Relaxed structures: Ge0.875Sn0.125/Si0.71875Ge0.1875Sn0.09375 on Si0.5Ge0.5(001)

Each layer is strained to the substrate's lattice, and an alloy is one quasirandom cell.

Bulk Si0.71875Ge0.1875Sn0.09375, strained in its (001) plane (6 Ge, 23 Si and 3 Sn atoms), relaxed in r2SCAN+rVV10:
32
Lattice="7.8362 0 0 0 7.8362 0 0 0 11.1805" pbc="T T T"
Si 3.962 0.004 0.745
Si 3.899 3.91 0.733
Sn 0.032 4.017 0.772
Si 7.789 7.741 0.799
Si 5.863 0.008 2.119
Ge 1.972 7.814 2.133
Si 2.088 3.926 2.237
Ge 5.76 3.896 2.217
Si 5.862 1.892 3.525
Ge 5.847 5.938 3.544
Si 1.977 1.958 3.55
Si 1.992 5.866 3.571
Si 3.94 1.917 4.898
Si 7.815 1.939 4.872
Si 0.005 5.892 4.897
Si 3.913 5.909 4.915
Si 4.029 3.93 6.166
Si 7.716 3.911 6.186
Si 0.002 0.006 6.284
Si 3.917 7.817 6.267
Si 1.993 0.005 7.612
Sn 1.965 3.921 7.639
Si 5.858 3.946 7.632
Si 5.844 7.826 7.621
Si 5.763 1.958 8.921
Si 2.085 1.824 9.031
Si 5.874 5.903 9.029
Ge 1.948 6.02 9.14
Sn 7.816 1.836 10.38
Si 7.78 6.014 10.428
Ge 3.946 1.939 10.498
Ge 3.962 5.894 10.528

A superlattice of the two layers (52 Ge, 35 Si and 9 Sn atoms), relaxed in r2SCAN:
96
Lattice="7.8362 0 0 0 7.8362 0 0 0 34.5799" pbc="T T T"
Ge 3.934 3.892 0.735
Ge 7.827 3.931 0.685
Ge 0.017 7.801 0.701
Ge 3.916 0.006 0.81
Ge 1.943 3.928 2.127
Ge 5.9 3.918 2.191
Ge 1.933 7.809 2.208
Ge 5.917 7.812 2.201
Ge 1.868 1.986 3.54
Ge 5.979 1.949 3.616
Ge 1.971 5.832 3.642
Ge 5.875 5.863 3.681
Ge 0.05 1.979 5.11
Sn 3.881 1.968 5.106
Ge 0.026 5.844 5.093
Ge 3.901 5.836 5.15
Ge 0.102 7.817 6.497
Ge 0.028 3.926 6.593
Ge 3.794 7.75 6.622
Ge 3.907 3.97 6.718
Sn 5.905 0.046 8.048
Ge 1.924 3.948 8.141
Ge 5.926 3.898 8.06
Ge 1.907 7.789 8.133
Ge 1.874 1.953 9.536
Ge 5.982 2.06 9.61
Ge 1.928 5.867 9.666
Sn 5.877 5.803 9.761
Ge 0.028 1.978 11.137
Sn 3.908 1.994 11.117
Ge 3.792 5.842 11.241
Ge 0.101 5.862 11.244
Ge 0.016 0.006 12.623
Ge 0.047 3.914 12.661
Ge 3.9 7.777 12.665
Ge 3.865 3.974 12.77
Ge 5.907 3.954 14.112
Ge 1.96 7.827 14.099
Ge 5.873 7.798 14.075
Ge 1.919 3.93 14.207
Ge 1.903 1.921 15.539
Ge 5.919 1.942 15.483
Ge 1.958 5.917 15.624
Ge 5.869 5.893 15.612
Ge 7.82 1.843 16.973
Ge 7.831 5.996 17.031
Sn 3.92 1.971 17.118
Ge 3.912 5.883 17.125
Si 7.814 0.018 18.5
Sn 0.025 3.903 18.512
Si 3.885 4.013 18.631
Si 3.93 7.756 18.602
Si 5.893 0.019 19.885
Ge 5.791 3.916 20.036
Ge 1.933 7.833 19.954
Si 2.04 3.938 20.065
Si 5.857 1.894 21.325
Ge 5.902 5.964 21.35
Si 1.979 1.97 21.379
Si 1.942 5.882 21.393
Si 3.945 1.921 22.718
Si 7.808 1.942 22.689
Si 3.919 5.925 22.688
Si 0.005 5.905 22.76
Si 4.033 3.949 23.97
Si 7.713 3.908 24.018
Si 0.002 0.022 24.125
Si 3.919 7.815 24.081
Si 1.998 0.009 25.442
Sn 1.972 3.922 25.463
Si 5.853 3.951 25.456
Si 5.841 7.829 25.451
Si 5.763 1.962 26.75
Si 2.089 1.825 26.866
Si 5.877 5.905 26.861
Ge 1.948 6.022 26.975
Sn 7.815 1.837 28.222
Ge 3.952 1.935 28.33
Si 7.779 6.015 28.271
Ge 3.968 5.895 28.364
Si 3.904 3.904 29.743
Si 3.977 0.005 29.768
Sn 0.039 4.019 29.804
Si 7.779 7.738 29.832
Ge 1.983 7.809 31.143
Si 5.858 0.002 31.18
Ge 5.754 3.886 31.238
Si 2.108 3.922 31.257
Si 1.987 1.948 32.561
Si 5.865 1.905 32.582
Si 2.023 5.866 32.588
Ge 5.825 5.908 32.596
Si 0.009 1.947 33.897
Si 3.923 1.914 33.938
Si 0.028 5.867 33.868
Si 3.901 5.899 34.008
